La4Co3PdGe4N4 (I-42m)

This crystal was built from LaNiGeN (P4/nmm; itself a constructed crystal) by replacing Ni by Pd, then replacing 75% of the Pd by Co in an ordered pattern.

How was it computed?
The geometry is from r2SCAN (VASP, 520 eV cutoff) under symmetry constraints. Values from PBEsol (Quantum ESPRESSO) and the machine-learned potential PET-OMat-S follow a separate relaxation.

Computing times, on virtual CPUs of a shared Intel Xeon server
Method | k-points | One run
r2SCAN (VASP) | 6×6×6 | not given
PBEsol (Quantum ESPRESSO) | 6×6×6 | 5.8 min on 8 CPUs
PET-OMat-S | n/a | under 1 s on 1 CPU
PBEsol+DMFT (w2dynamics) | 6×6×6 | not given
One run is the wall time to compute the 16-atom cell from scratch, at fixed geometry with those k-points, plus any analysis of its bands, orbitals and charges, which differs between methods. DMFT's k-points and times are for primitive cells, which can have fewer atoms, and one run covers its bands and all the iterations of its loop.

The properties listed below are for a state with no moment on Co. The density of states is a broadened average over interpolated bands, and can be 20% or more from the value at the Fermi level itself.

What does the calculation predict?
Property | Method and value
Formation energy (eV/atom) | r2SCAN gives −0.953, PBEsol gives −0.924, PET-OMat-S gives −0.876
Volume per atom (Å³) | r2SCAN gives 16.24, PBEsol gives 15.89, PET-OMat-S gives 16.49
Bulk modulus (GPa) | PET-OMat-S gives 124
Density of states within 0.4 eV of E_F (states/eV per atom) | r2SCAN gives 0.39, PBEsol gives 0.45

It has no band gap in r2SCAN. Dynamical mean-field theory (PBEsol+DMFT in w2dynamics; U = 8.1 eV and J = 0.88 eV on Co d; U = 5.2 eV and J = 0.7 eV on Pd d; a static U of 6 eV on N p; no 4f states) describes the paramagnet at 600 K. Such results depend on U and J, and some true Mott insulators stay metals. The paramagnet is a Fermi liquid. It has a mass enhancement of 1.2 and no large unscreened d moment.

What is known of its stability?
At 0 K, PET-OMat-S finds no imaginary vibration in a supercell of 64 atoms.

Where are the atoms?
The crystal is tetragonal (I-42m). Its primitive cell in extended XYZ format, in Å:
16
Lattice="-3.8807 3.8807 0 -3.8807 -3.8807 0 3.8807 0 8.6279" pbc="T T T"
N 1.94 -0.013 5.392
N -1.94 0.013 5.392
N -3.868 -1.94 3.236
N -3.893 1.94 3.236
Co 0 0 0
Co -3.881 0 0
Co -1.94 -1.94 0
Pd -1.94 1.94 0
Ge 1.94 -0.101 7.319
Ge -1.94 0.101 7.319
Ge -3.779 -1.94 1.309
Ge -3.982 1.94 1.309
La -5.821 -0.021 2.985
La -1.94 0.021 2.985
La 0.021 1.94 5.643
La -0.021 -1.94 5.643